Relaxed point defects in Lu2Mo3O12 (Pbcn)

Each is one defect in a periodic cell, named by the atoms that it adds and removes. Nearby atoms may have rearranged, and its site needn't be the most stable one. Unless it was free, the lattice is the bulk crystal's, which may come from another functional.

Mn in place of one Lu atom (Lu7MnMo12O48, charge +4, atomic moments summing to 3.7 μB), loosely relaxed in r2SCAN:
68
Lattice="0 9.877 0 0 0 9.9825 13.7534 0 0" pbc="T T T"
O 3.305 1.965 0.007
O 10.532 3.048 0.197
O 10.169 8.033 0.217
Mn 1.538 2.449 0.293
Lu 5.187 7.45 0.299
O 13.463 2.944 0.518
O 7.294 8.024 0.605
O 8.75 0.603 0.816
O 11.97 5.447 0.794
Mo 11.906 3.711 1.06
Mo 8.821 8.744 1.105
O 7.709 3.7 1.41
O 13.089 8.619 1.367
O 1.208 1.028 1.469
O 5.68 5.743 1.648
O 2.012 3.547 1.757
O 4.602 8.453 2.192
Mo 0.176 9.712 2.432
Mo 6.824 4.723 2.525
O 11.694 3.414 2.773
O 9.051 8.459 2.837
O 12.752 0.762 3.325
O 7.978 5.751 3.395
Mo 1.923 3.894 3.554
O 1.134 8.787 3.578
O 5.982 3.736 3.718
O 1.866 5.613 3.909
Mo 4.888 8.769 3.906
O 4.87 0.636 4.226
O 0.481 3.156 4.184
O 3.277 3.19 4.421
O 6.465 8.146 4.36
Lu 12.188 2.435 4.744
Lu 8.524 7.434 4.714
O 3.681 7.966 4.899
O 10.144 1.825 5.23
O 10.488 6.686 5.203
Lu 1.639 7.378 5.295
Lu 5.156 2.494 5.354
O 13.302 6.852 5.52
O 7.243 1.802 5.595
O 11.979 4.3 5.834
O 8.757 9.264 5.892
Mo 8.793 1.137 6.127
Mo 11.849 6.04 6.103
O 7.749 6.183 6.338
O 13.071 1.268 6.426
O 5.679 4.206 6.644
O 1.292 9.109 6.741
O 2.067 6.079 7.115
O 4.478 1.571 7.301
Mo 6.852 5.222 7.506
Mo 0.192 0.305 7.602
O 8.965 1.465 7.85
O 11.672 6.387 7.824
O 7.963 4.186 8.405
O 12.817 9.157 8.458
O 5.997 6.292 8.603
O 1.07 1.371 8.794
Mo 1.924 5.741 8.828
Mo 4.668 1.234 9.011
O 1.719 3.931 9.156
O 4.713 9.376 9.252
O 0.475 6.521 9.404
O 6.208 1.901 9.517
Lu 8.421 2.483 9.729
O 3.274 6.442 9.681
Lu 12.173 7.397 9.699

Mn in place of one Lu atom (Lu7MnMo12O48, charge +2, atomic moments summing to 3.7 μB), relaxed in r2SCAN:
68
Lattice="0 9.877 0 0 0 9.9825 13.7534 0 0" pbc="T T T"
O 3.312 1.952 0.001
O 10.526 3.063 0.195
O 10.184 8.057 0.22
Mn 1.513 2.454 0.301
Lu 5.186 7.44 0.325
O 13.453 2.963 0.535
O 7.299 8.047 0.622
O 8.756 0.622 0.818
O 11.952 5.458 0.804
Mo 11.901 3.723 1.07
Mo 8.833 8.765 1.116
O 7.722 3.701 1.393
O 13.099 8.626 1.351
O 1.243 0.975 1.47
O 5.675 5.729 1.66
O 2.02 3.524 1.791
O 4.578 8.469 2.187
Mo 0.199 9.717 2.425
Mo 6.835 4.716 2.524
O 11.672 3.429 2.781
O 9.076 8.488 2.838
O 12.769 0.764 3.323
O 7.99 5.747 3.366
Mo 1.93 3.888 3.569
O 1.135 8.772 3.58
O 6.001 3.709 3.702
O 1.861 5.616 3.904
Mo 4.872 8.773 3.903
O 4.839 0.63 4.239
O 0.486 3.149 4.203
O 6.453 8.145 4.329
O 3.283 3.2 4.45
Lu 12.189 2.425 4.722
Lu 8.507 7.434 4.692
O 3.678 7.952 4.903
O 10.155 1.816 5.233
O 10.472 6.676 5.211
Lu 5.175 2.493 5.347
Lu 1.63 7.382 5.299
O 13.289 6.836 5.525
O 7.26 1.802 5.615
O 11.961 4.291 5.834
O 8.78 9.252 5.883
Mo 8.803 1.118 6.133
Mo 11.835 6.031 6.108
O 7.718 6.194 6.326
O 13.062 1.282 6.424
O 5.643 4.217 6.653
O 1.285 9.119 6.742
O 2.069 6.078 7.102
O 4.473 1.566 7.297
Mo 6.833 5.225 7.495
Mo 0.18 0.31 7.604
O 11.656 6.377 7.83
O 8.988 1.436 7.854
O 7.955 4.188 8.373
O 12.795 9.158 8.448
O 5.994 6.294 8.613
O 1.032 1.378 8.79
Mo 1.933 5.733 8.827
Mo 4.663 1.233 9.011
O 1.795 3.953 9.151
O 4.712 9.369 9.264
O 0.489 6.532 9.392
O 6.21 1.903 9.505
Lu 8.418 2.484 9.704
O 3.289 6.45 9.681
Lu 12.2 7.391 9.704

Mn in place of one Lu atom (Lu7MnMo12O48, atomic moments summing to 3.9 μB), loosely relaxed in r2SCAN:
68
Lattice="0 9.877 0 0 0 9.9825 13.7534 0 0" pbc="T T T"
O 10.541 3.055 0.16
O 10.166 8.063 0.195
Mn 1.527 2.439 0.281
Lu 5.202 7.448 0.337
O 13.458 2.983 0.54
O 7.314 8.087 0.671
O 8.783 0.652 0.833
O 11.948 5.456 0.788
Mo 11.909 3.721 1.054
Mo 8.858 8.793 1.132
O 7.742 3.704 1.384
O 12.973 8.517 1.386
O 1.141 0.776 1.597
O 5.7 5.736 1.67
O 2.06 3.505 1.882
O 4.589 8.511 2.172
Mo 6.861 4.719 2.523
Mo 0.073 9.603 2.493
O 11.654 3.432 2.766
O 9.141 8.511 2.848
O 8.025 5.749 3.346
O 12.64 0.702 3.376
Mo 1.933 3.875 3.618
O 6.029 3.707 3.698
O 1.013 8.656 3.652
O 1.881 5.615 3.918
Mo 4.889 8.811 3.885
O 4.866 0.665 4.219
O 0.454 3.162 4.233
O 6.465 8.165 4.307
O 3.272 3.191 4.541
Lu 12.179 2.399 4.688
Lu 8.514 7.434 4.67
O 3.68 8.004 4.876
O 10.13 1.818 5.218
O 10.494 6.689 5.168
Lu 1.644 7.365 5.302
Lu 5.187 2.52 5.352
O 7.26 1.773 5.646
O 13.315 6.731 5.619
O 11.876 4.253 5.844
O 8.807 9.234 5.891
Mo 8.809 1.099 6.145
Mo 11.801 5.993 6.122
O 7.73 6.222 6.326
O 13.016 1.287 6.402
O 5.674 4.23 6.671
O 1.236 9.098 6.715
O 2.241 6.18 7.057
O 4.492 1.555 7.27
Mo 6.858 5.243 7.498
Mo 0.125 0.287 7.575
O 11.543 6.333 7.831
O 9.019 1.419 7.864
O 7.997 4.204 8.359
O 12.712 9.151 8.417
O 6.036 6.305 8.632
O 0.988 1.322 8.737
Mo 1.985 5.871 8.784
Mo 4.691 1.228 8.989
O 1.88 4.15 9.054
O 4.783 9.365 9.239
O 0.471 6.633 9.271
O 6.233 1.925 9.481
Lu 8.429 2.496 9.694
O 3.301 6.576 9.741
Lu 12.202 7.379 9.676
O 3.336 1.915 9.943

Mn in place of one Lu atom (Lu7MnMo12O48, charge -2, atomic moments summing to 3.9 μB), relaxed in r2SCAN:
68
Lattice="0 9.877 0 0 0 9.9825 13.7534 0 0" pbc="T T T"
O 10.491 3.132 0.152
O 10.153 8.084 0.187
Mn 1.561 2.45 0.31
Lu 5.215 7.414 0.335
O 13.31 3.1 0.65
O 7.295 8.108 0.693
O 8.783 0.682 0.858
O 11.865 5.571 0.873
Mo 11.796 3.82 1.129
Mo 8.85 8.814 1.145
O 7.754 3.701 1.351
O 12.975 8.554 1.355
O 1.165 0.788 1.609
O 5.691 5.723 1.676
O 2.172 3.555 2.035
O 4.572 8.468 2.166
Mo 6.871 4.701 2.512
Mo 0.072 9.625 2.481
O 11.506 3.495 2.846
O 9.155 8.51 2.864
O 12.64 0.741 3.348
O 8.039 5.736 3.347
O 6.025 3.669 3.67
Mo 1.963 3.912 3.73
O 0.979 8.653 3.651
Mo 4.892 8.817 3.871
O 1.923 5.667 3.98
O 4.894 0.688 4.137
O 0.434 3.217 4.28
O 6.479 8.176 4.295
Lu 12.17 2.441 4.663
O 3.269 3.208 4.698
Lu 8.514 7.423 4.663
O 3.674 8.042 4.896
O 10.149 1.791 5.186
O 10.507 6.697 5.157
Lu 5.222 2.496 5.336
Lu 1.648 7.387 5.323
O 7.293 1.756 5.649
O 13.328 6.701 5.654
O 11.832 4.24 5.887
O 8.828 9.206 5.899
Mo 8.844 1.078 6.141
Mo 11.789 5.987 6.141
O 12.96 1.277 6.348
O 7.741 6.248 6.33
O 5.69 4.207 6.641
O 1.206 9.079 6.681
O 2.253 6.193 7.076
O 4.553 1.447 7.157
Mo 0.054 0.255 7.521
Mo 6.866 5.232 7.484
O 11.502 6.328 7.849
O 9.094 1.413 7.854
O 8.023 4.184 8.324
O 12.632 9.116 8.369
O 6.018 6.271 8.637
O 0.901 1.256 8.667
Mo 1.969 5.881 8.802
Mo 4.805 1.121 8.886
O 1.875 4.162 9.076
O 4.846 9.245 9.167
O 0.439 6.634 9.265
O 6.361 1.819 9.363
Lu 8.45 2.494 9.667
Lu 12.161 7.392 9.672
O 3.522 1.829 9.829
O 3.27 6.588 9.776

Mn in place of one Lu atom (Lu7MnMo12O48, charge +1, atomic moments summing to 2.9 μB), loosely relaxed in r2SCAN:
68
Lattice="0 9.877 0 0 0 9.9825 13.7534 0 0" pbc="T T T"
O 10.534 3.058 0.182
O 10.193 8.066 0.233
Mn 1.523 2.458 0.302
Lu 5.199 7.429 0.335
O 13.453 2.972 0.553
O 7.304 8.066 0.64
O 8.766 0.635 0.831
O 11.943 5.461 0.802
Mo 11.901 3.724 1.068
Mo 8.839 8.779 1.132
O 13.106 8.622 1.349
O 7.735 3.694 1.386
O 1.238 0.976 1.475
O 5.681 5.72 1.659
O 2.031 3.519 1.796
O 4.563 8.482 2.179
Mo 0.2 9.72 2.426
Mo 6.847 4.709 2.52
O 11.661 3.43 2.781
O 9.086 8.503 2.85
O 12.762 0.761 3.324
O 8.001 5.743 3.347
Mo 1.936 3.885 3.57
O 1.135 8.778 3.585
O 6.016 3.691 3.69
O 1.861 5.616 3.906
Mo 4.863 8.785 3.893
O 4.826 0.638 4.233
O 0.49 3.145 4.203
O 6.44 8.155 4.312
O 3.284 3.205 4.457
Lu 12.186 2.427 4.715
Lu 8.476 7.421 4.686
O 3.673 7.958 4.901
O 10.167 1.801 5.24
O 10.468 6.681 5.201
Lu 5.198 2.5 5.34
Lu 1.638 7.385 5.302
O 13.286 6.848 5.517
O 7.273 1.785 5.63
O 11.963 4.3 5.824
O 8.792 9.236 5.887
Mo 8.812 1.097 6.144
Mo 11.831 6.042 6.099
O 7.705 6.189 6.326
O 13.066 1.286 6.418
O 5.624 4.212 6.669
O 1.286 9.123 6.748
O 2.072 6.08 7.104
O 4.47 1.549 7.291
Mo 6.817 5.221 7.495
Mo 0.178 0.316 7.606
O 11.649 6.388 7.821
O 9.005 1.412 7.864
O 7.948 4.182 8.366
O 12.788 9.161 8.443
O 5.995 6.299 8.616
O 1.014 1.383 8.792
Mo 1.933 5.736 8.833
Mo 4.655 1.222 9.007
O 1.795 3.962 9.158
O 4.714 9.358 9.258
O 0.487 6.541 9.386
O 6.203 1.891 9.498
Lu 8.413 2.486 9.697
O 3.283 6.454 9.693
Lu 12.198 7.391 9.705
O 3.301 1.943 9.975

Mn in place of one Lu atom (Lu7MnMo12O48, charge +3, atomic moments summing to 2.9 μB), loosely relaxed in r2SCAN:
68
Lattice="0 9.877 0 0 0 9.9825 13.7534 0 0" pbc="T T T"
O 10.523 3.062 0.189
O 10.18 8.046 0.233
Mn 1.529 2.455 0.3
Lu 5.188 7.455 0.303
O 13.455 2.961 0.529
O 7.294 8.051 0.617
O 8.757 0.617 0.824
O 11.979 5.452 0.792
Mo 11.896 3.712 1.063
Mo 8.825 8.759 1.123
O 7.716 3.711 1.383
O 13.113 8.627 1.352
O 1.256 0.995 1.485
O 5.668 5.738 1.634
O 2.005 3.535 1.782
O 4.583 8.436 2.197
Mo 0.205 9.718 2.431
Mo 6.828 4.72 2.523
O 11.668 3.416 2.776
O 9.058 8.488 2.849
O 12.772 0.769 3.321
O 7.978 5.758 3.354
Mo 1.926 3.889 3.566
O 1.139 8.781 3.588
O 5.996 3.707 3.682
O 1.861 5.617 3.914
Mo 4.878 8.763 3.917
O 4.855 0.624 4.231
O 0.475 3.155 4.192
O 6.453 8.132 4.346
O 3.27 3.193 4.446
Lu 12.187 2.426 4.731
Lu 8.511 7.423 4.699
O 3.682 7.955 4.92
O 10.151 1.8 5.22
O 10.484 6.68 5.199
Lu 5.174 2.501 5.339
Lu 1.633 7.387 5.304
O 13.295 6.848 5.541
O 7.258 1.797 5.605
O 11.97 4.298 5.832
O 8.764 9.245 5.898
Mo 8.798 1.115 6.124
Mo 11.838 6.039 6.11
O 7.733 6.181 6.336
O 13.078 1.278 6.418
O 5.661 4.205 6.659
O 1.287 9.113 6.749
O 2.074 6.078 7.105
O 4.476 1.566 7.285
Mo 6.838 5.218 7.492
Mo 0.187 0.312 7.606
O 8.984 1.446 7.849
O 11.649 6.385 7.832
O 7.965 4.183 8.395
O 12.799 9.163 8.461
O 6.001 6.288 8.613
O 1.039 1.363 8.806
Mo 1.929 5.742 8.825
Mo 4.661 1.243 9.002
O 1.764 3.952 9.147
O 4.707 9.378 9.259
O 0.474 6.526 9.387
O 6.207 1.904 9.496
Lu 8.413 2.471 9.713
O 3.275 6.459 9.686
Lu 12.187 7.402 9.704
O 3.315 1.981 9.98

Fe in place of one Lu atom (FeLu7Mo12O48, charge -1, atomic moments summing to 3.9 μB), loosely relaxed in r2SCAN:
68
Lattice="0 9.877 0 0 0 9.9825 13.7534 0 0" pbc="T T T"
O 10.479 3.089 0.163
O 10.156 8.076 0.19
Fe 1.525 2.444 0.287
Lu 5.185 7.431 0.337
O 13.325 3.065 0.611
O 7.312 8.057 0.693
O 8.764 0.642 0.829
O 11.865 5.532 0.834
Mo 11.814 3.783 1.106
Mo 8.851 8.787 1.137
O 7.749 3.704 1.383
O 13.005 8.537 1.376
O 1.158 0.82 1.564
O 5.7 5.721 1.674
O 2.101 3.556 1.989
O 4.569 8.474 2.187
Mo 6.869 4.714 2.524
Mo 0.111 9.635 2.473
O 11.548 3.466 2.826
O 9.153 8.518 2.854
O 12.664 0.72 3.352
O 8.027 5.751 3.355
O 1.062 8.689 3.633
O 6.042 3.697 3.691
Mo 1.954 3.922 3.686
O 1.916 5.677 3.945
Mo 4.889 8.806 3.891
O 4.872 0.665 4.182
O 0.447 3.221 4.286
O 6.478 8.176 4.3
O 3.292 3.213 4.613
Lu 12.203 2.423 4.664
Lu 8.524 7.438 4.67
O 3.704 8.017 4.922
O 10.142 1.822 5.202
O 10.494 6.694 5.173
Lu 1.644 7.385 5.316
Lu 5.185 2.505 5.352
O 7.286 1.781 5.606
O 13.315 6.717 5.616
O 11.853 4.252 5.869
O 8.819 9.235 5.882
Mo 8.825 1.105 6.126
Mo 11.8 5.991 6.132
O 7.738 6.249 6.337
O 12.965 1.263 6.357
O 5.698 4.235 6.648
O 1.229 9.064 6.697
O 2.212 6.136 7.063
O 4.562 1.493 7.2
Mo 0.075 0.251 7.53
Mo 6.865 5.249 7.494
O 9.027 1.433 7.844
O 11.54 6.326 7.84
O 8.006 4.215 8.353
O 12.655 9.105 8.383
O 6.032 6.293 8.634
O 0.908 1.261 8.679
Mo 1.966 5.833 8.796
Mo 4.769 1.162 8.933
O 1.851 4.117 9.097
O 4.841 9.286 9.211
O 0.461 6.61 9.283
O 6.307 1.887 9.44
Lu 8.434 2.494 9.682
O 3.299 6.543 9.734
Lu 12.204 7.387 9.687
O 3.456 1.847 9.849

Fe in place of one Lu atom (FeLu7Mo12O48, charge +1, atomic moments summing to 3.9 μB), loosely relaxed in r2SCAN:
68
Lattice="0 9.877 0 0 0 9.9825 13.7534 0 0" pbc="T T T"
O 10.559 3.062 0.161
O 10.185 8.059 0.24
Fe 1.537 2.465 0.289
Lu 5.207 7.429 0.349
O 13.499 2.947 0.512
O 7.301 8.085 0.652
O 8.781 0.645 0.833
O 11.973 5.447 0.788
Mo 11.932 3.715 1.039
Mo 8.842 8.789 1.141
O 13.11 8.625 1.325
O 1.268 0.965 1.447
O 7.744 3.691 1.385
O 5.692 5.722 1.658
O 2.061 3.579 1.938
O 4.561 8.494 2.174
Mo 0.201 9.725 2.398
Mo 6.859 4.711 2.52
O 11.677 3.424 2.741
O 9.095 8.514 2.857
O 12.755 0.785 3.262
O 8.013 5.749 3.341
O 1.11 8.783 3.573
O 6.03 3.698 3.695
Mo 1.939 3.906 3.675
Mo 4.865 8.8 3.89
O 1.871 5.647 3.979
O 4.836 0.652 4.224
O 0.465 3.164 4.273
O 6.443 8.162 4.304
O 3.284 3.212 4.577
Lu 12.184 2.424 4.705
Lu 8.476 7.43 4.691
O 3.674 7.984 4.9
O 10.146 1.811 5.214
O 10.465 6.697 5.203
Lu 5.203 2.51 5.34
Lu 1.632 7.394 5.296
O 7.272 1.778 5.643
O 13.285 6.817 5.555
O 11.908 4.289 5.813
O 8.8 9.236 5.893
Mo 8.818 1.1 6.144
Mo 11.813 6.028 6.108
O 7.699 6.193 6.327
O 12.996 1.237 6.353
O 5.633 4.207 6.691
O 1.271 9.085 6.69
O 2.088 6.099 7.13
O 4.475 1.537 7.295
Mo 0.128 0.257 7.531
Mo 6.821 5.228 7.505
O 11.619 6.345 7.835
O 9.022 1.424 7.865
O 7.956 4.195 8.379
O 12.741 9.105 8.403
O 5.995 6.307 8.623
O 0.983 1.294 8.668
Mo 1.94 5.75 8.848
Mo 4.653 1.22 9.005
O 1.825 3.959 9.161
O 4.709 9.363 9.259
O 0.481 6.532 9.392
O 6.2 1.886 9.494
Lu 8.423 2.489 9.693
O 3.278 6.476 9.715
Lu 12.187 7.4 9.68
O 3.283 1.956 9.981

Fe in place of one Lu atom (FeLu7Mo12O48, charge +3), relaxed in r2SCAN:
68
Lattice="0 9.877 0 0 0 9.9825 13.7534 0 0" pbc="T T T"
O 3.253 1.969 0.011
O 10.558 3.065 0.187
Fe 1.527 2.478 0.304
Lu 5.209 7.437 0.338
O 10.193 8.079 0.258
O 13.502 2.978 0.546
O 7.295 8.077 0.631
O 8.759 0.645 0.849
O 11.965 5.464 0.799
Mo 11.922 3.735 1.067
Mo 8.827 8.787 1.143
O 13.135 8.666 1.336
O 7.733 3.703 1.396
O 1.252 1.048 1.464
O 5.679 5.731 1.656
O 2.029 3.521 1.751
O 4.568 8.49 2.175
Mo 0.209 9.755 2.422
Mo 6.839 4.716 2.527
O 11.683 3.448 2.774
O 9.053 8.503 2.862
O 12.767 0.793 3.304
O 7.985 5.745 3.37
Mo 1.93 3.888 3.558
O 1.137 8.816 3.588
O 5.991 3.697 3.687
O 1.861 5.608 3.916
Mo 4.866 8.791 3.891
O 4.844 0.646 4.23
O 0.481 3.147 4.163
O 6.435 8.143 4.321
O 3.267 3.188 4.436
Lu 12.156 2.449 4.731
Lu 8.484 7.43 4.709
O 3.658 7.978 4.887
O 10.474 6.692 5.207
O 10.16 1.798 5.253
Lu 5.202 2.503 5.339
Lu 1.63 7.401 5.307
O 13.292 6.864 5.514
O 7.261 1.803 5.647
O 11.975 4.314 5.832
O 8.764 9.245 5.907
Mo 11.838 6.059 6.102
Mo 8.801 1.106 6.156
O 7.706 6.184 6.338
O 13.086 1.319 6.434
O 5.622 4.21 6.671
O 1.285 9.146 6.771
O 2.07 6.098 7.123
O 4.449 1.565 7.311
Mo 6.813 5.22 7.504
Mo 0.183 0.344 7.62
O 11.665 6.421 7.824
O 8.991 1.425 7.877
O 7.935 4.181 8.388
O 12.793 9.203 8.458
O 5.976 6.294 8.619
O 1.02 1.429 8.836
Mo 1.926 5.747 8.844
Mo 4.646 1.241 9.017
O 1.779 3.943 9.185
O 4.684 9.385 9.274
O 0.485 6.546 9.398
O 6.187 1.906 9.512
Lu 8.428 2.49 9.715
O 3.269 6.454 9.709
Lu 12.177 7.413 9.706

Fe in place of one Lu atom (FeLu7Mo12O48, charge -3, atomic moments summing to 2.2 μB), loosely relaxed in r2SCAN:
68
Lattice="0 9.877 0 0 0 9.9825 13.7534 0 0" pbc="T T T"
O 10.497 3.087 0.159
O 10.161 8.083 0.163
Fe 1.557 2.437 0.3
Lu 5.194 7.414 0.322
O 13.34 3.091 0.64
O 7.294 8.093 0.685
O 8.771 0.667 0.85
O 11.879 5.558 0.855
Mo 11.82 3.799 1.119
Mo 8.854 8.796 1.125
O 7.741 3.692 1.328
O 13.002 8.57 1.359
O 1.156 0.852 1.607
O 5.701 5.74 1.698
O 2.121 3.559 1.998
O 4.543 8.463 2.162
Mo 6.881 4.694 2.507
Mo 0.106 9.648 2.49
O 11.543 3.483 2.85
O 9.168 8.482 2.842
O 8.079 5.706 3.336
O 12.653 0.728 3.387
O 6.047 3.658 3.671
Mo 1.959 3.93 3.693
O 1.051 8.687 3.656
Mo 4.903 8.8 3.862
O 1.943 5.692 3.953
O 4.947 0.667 4.152
O 6.49 8.126 4.236
O 0.443 3.231 4.28
O 3.297 3.214 4.629
Lu 8.524 7.402 4.643
Lu 12.204 2.434 4.677
O 3.705 8.038 4.918
O 10.163 1.803 5.195
O 10.516 6.699 5.159
Lu 5.204 2.498 5.347
Lu 1.664 7.397 5.333
O 7.292 1.783 5.674
O 13.333 6.727 5.651
O 8.812 9.216 5.835
O 11.854 4.255 5.899
Mo 8.845 1.083 6.132
Mo 11.804 6.001 6.147
O 7.749 6.252 6.318
O 13.007 1.306 6.374
O 5.684 4.22 6.635
O 1.264 9.095 6.696
O 2.223 6.137 7.056
O 4.519 1.477 7.165
Mo 6.879 5.228 7.477
Mo 0.092 0.258 7.552
O 11.51 6.348 7.849
O 9.105 1.378 7.854
O 8.045 4.161 8.288
O 12.653 9.11 8.379
O 6.048 6.271 8.643
O 0.924 1.251 8.722
Mo 1.97 5.825 8.799
Mo 4.778 1.135 8.903
O 1.848 4.111 9.11
O 4.818 9.246 9.179
O 0.443 6.6 9.27
O 6.348 1.84 9.367
Lu 8.453 2.482 9.651
Lu 12.207 7.397 9.695
O 3.481 1.835 9.842
O 3.296 6.529 9.762

Fe in place of one Lu atom (FeLu7Mo12O48, charge -2, atomic moments summing to 3 μB), relaxed in r2SCAN:
68
Lattice="0 9.877 0 0 0 9.9825 13.7534 0 0" pbc="T T T"
O 10.481 3.072 0.145
O 10.152 8.071 0.185
Fe 1.531 2.442 0.276
Lu 5.181 7.431 0.332
O 13.333 3.069 0.625
O 7.312 8.043 0.706
O 8.758 0.637 0.823
O 11.861 5.535 0.826
Mo 11.813 3.778 1.103
Mo 8.852 8.782 1.138
O 7.757 3.706 1.38
O 12.993 8.542 1.373
O 1.129 0.837 1.577
O 5.695 5.719 1.681
O 2.114 3.543 2.008
O 4.562 8.459 2.198
Mo 6.87 4.712 2.523
Mo 0.104 9.633 2.482
O 11.542 3.462 2.832
O 9.161 8.522 2.86
O 12.66 0.713 3.384
O 8.028 5.756 3.355
O 1.074 8.686 3.637
O 6.046 3.688 3.69
Mo 1.957 3.933 3.695
O 1.93 5.695 3.927
Mo 4.89 8.808 3.895
O 4.874 0.672 4.165
O 0.439 3.246 4.294
O 6.483 8.185 4.3
O 3.29 3.22 4.636
Lu 12.203 2.429 4.658
Lu 8.527 7.438 4.665
O 3.714 8.023 4.942
O 10.137 1.831 5.194
O 10.494 6.691 5.16
Lu 1.645 7.386 5.32
Lu 5.184 2.504 5.358
O 7.285 1.773 5.605
O 13.315 6.71 5.612
O 11.841 4.251 5.884
O 8.83 9.229 5.883
Mo 8.829 1.102 6.122
Mo 11.795 5.991 6.131
O 7.748 6.258 6.334
O 12.954 1.279 6.361
O 5.704 4.237 6.642
O 1.218 9.063 6.69
O 2.202 6.125 7.043
O 4.565 1.486 7.179
Mo 0.059 0.249 7.53
Mo 6.874 5.25 7.491
O 9.034 1.432 7.839
O 11.523 6.335 7.834
O 8.021 4.214 8.344
O 12.638 9.097 8.379
O 6.038 6.292 8.636
O 0.892 1.248 8.688
Mo 1.969 5.836 8.79
Mo 4.778 1.161 8.925
O 1.855 4.124 9.108
O 4.855 9.275 9.223
O 0.454 6.615 9.274
O 6.321 1.894 9.441
Lu 8.437 2.494 9.679
O 3.306 6.543 9.739
Lu 12.21 7.379 9.693
O 3.45 1.85 9.82

Fe in place of one Lu atom (FeLu7Mo12O48, charge +2, atomic moments summing to 2.8 μB), relaxed in r2SCAN:
68
Lattice="0 9.877 0 0 0 9.9825 13.7534 0 0" pbc="T T T"
O 3.273 1.978 0.033
O 10.556 3.06 0.181
Fe 1.531 2.46 0.297
Lu 5.226 7.421 0.344
O 10.198 8.071 0.253
O 13.486 2.925 0.516
O 7.303 8.082 0.644
O 8.772 0.646 0.843
O 11.979 5.442 0.795
Mo 11.925 3.709 1.055
Mo 8.838 8.791 1.146
O 13.121 8.652 1.333
O 7.737 3.688 1.386
O 1.279 1.012 1.459
O 5.68 5.712 1.649
O 2.008 3.53 1.745
O 4.564 8.492 2.169
Mo 0.21 9.738 2.413
Mo 6.849 4.707 2.516
O 11.689 3.417 2.763
O 9.078 8.514 2.861
O 12.777 0.781 3.305
O 7.998 5.746 3.34
Mo 1.929 3.872 3.559
O 1.125 8.79 3.572
O 6.014 3.689 3.687
O 1.85 5.592 3.915
Mo 4.86 8.791 3.885
O 4.814 0.642 4.232
O 0.491 3.122 4.186
O 6.436 8.163 4.308
O 3.274 3.193 4.432
Lu 12.157 2.433 4.731
Lu 8.467 7.419 4.693
O 3.661 7.957 4.883
O 10.167 1.787 5.248
O 10.471 6.69 5.203
Lu 5.224 2.5 5.33
Lu 1.64 7.384 5.3
O 13.289 6.861 5.508
O 7.269 1.768 5.648
O 11.971 4.31 5.809
O 8.793 9.223 5.909
Mo 11.835 6.053 6.092
Mo 8.812 1.082 6.158
O 7.693 6.172 6.32
O 13.079 1.296 6.435
O 5.606 4.199 6.678
O 1.281 9.129 6.753
O 2.063 6.087 7.126
O 4.446 1.547 7.306
Mo 6.803 5.215 7.495
Mo 0.19 0.324 7.615
O 11.662 6.399 7.819
O 9.01 1.403 7.876
O 7.928 4.176 8.374
O 12.804 9.179 8.458
O 5.977 6.3 8.609
O 1.06 1.395 8.811
Mo 1.926 5.731 8.847
Mo 4.64 1.223 9.011
O 1.776 3.922 9.155
O 4.68 9.369 9.261
O 0.487 6.534 9.404
O 6.188 1.876 9.494
Lu 8.412 2.486 9.698
O 3.27 6.441 9.705
Lu 12.171 7.392 9.701
